Relaxed structures: Fm-3m VN(100) on Pm-3m CoAl(100)

1 cell of VN(100) on 1 of CoAl(100), with [01-1] along [010]; the film is strained by −2.8% and −2.8% in the plane and +1.9% along its normal. The learned potential PET-MAD placed the film on the substrate, for up to three pairs of terminations. DFT then relaxed up to 6 Å on each side of the interface, with the rest of the substrate held and the rest of the film rigid, and the same atoms of each slab alone.

The interface (5 Al, 5 Co, 6 N and 6 V atoms), relaxed in r2SCAN+rVV10:
22
Lattice="2.8165 0 0 0 2.8165 0 0 0 38.4" pbc="T T F"
Al 1.407 1.409 6.768
Co 2.816 2.816 8.091
Al 1.408 1.408 9.545
Co 0.001 0 10.937
Al 1.408 1.408 12.338
Co 0 0 13.746
Al 1.409 1.408 15.156
Co 0.001 0 16.561
Al 1.409 1.408 17.975
Co 0.001 0 19.358
V 1.411 1.407 21.084
N 0.002 2.815 21.224
N 1.41 1.407 23.188
V 0 2.815 23.371
V 1.419 1.411 25.28
N 0.009 0.002 25.401
V 0.007 0.002 27.451
N 1.416 1.41 27.451
N 0.008 2.814 29.504
V 1.414 1.405 29.665
V 0.008 0.003 31.467
N 1.419 1.412 31.746

The slab of Pm-3m CoAl(100) alone (5 Al and 5 Co atoms), relaxed in r2SCAN+rVV10:
10
Lattice="2.8165 0 0 0 2.8165 0 0 0 25.6" pbc="T T F"
Al 1.407 1.409 6.564
Co 2.816 2.816 7.888
Al 1.408 1.408 9.341
Co 0.001 0 10.733
Al 1.408 1.408 12.134
Co 0 0 13.543
Al 1.408 1.408 14.958
Co 0 0 16.34
Al 1.408 1.408 17.793
Co 2.816 0 19.08

The strained slab of Fm-3m VN(100) alone (6 N and 6 V atoms), relaxed in r2SCAN+rVV10:
12
Lattice="2.8165 0 0 0 2.8165 0 0 0 24" pbc="T T F"
N 2.803 2.725 6.605
V 1.391 1.316 6.903
V 0.003 2.725 8.709
N 1.411 1.316 8.861
N 0.002 2.724 10.892
V 1.413 1.316 11.087
N 1.425 1.316 13.037
V 0.017 2.724 13.037
N 0.018 2.72 15.089
V 1.424 1.311 15.25
V 0.017 2.725 17.052
N 1.429 1.318 17.331
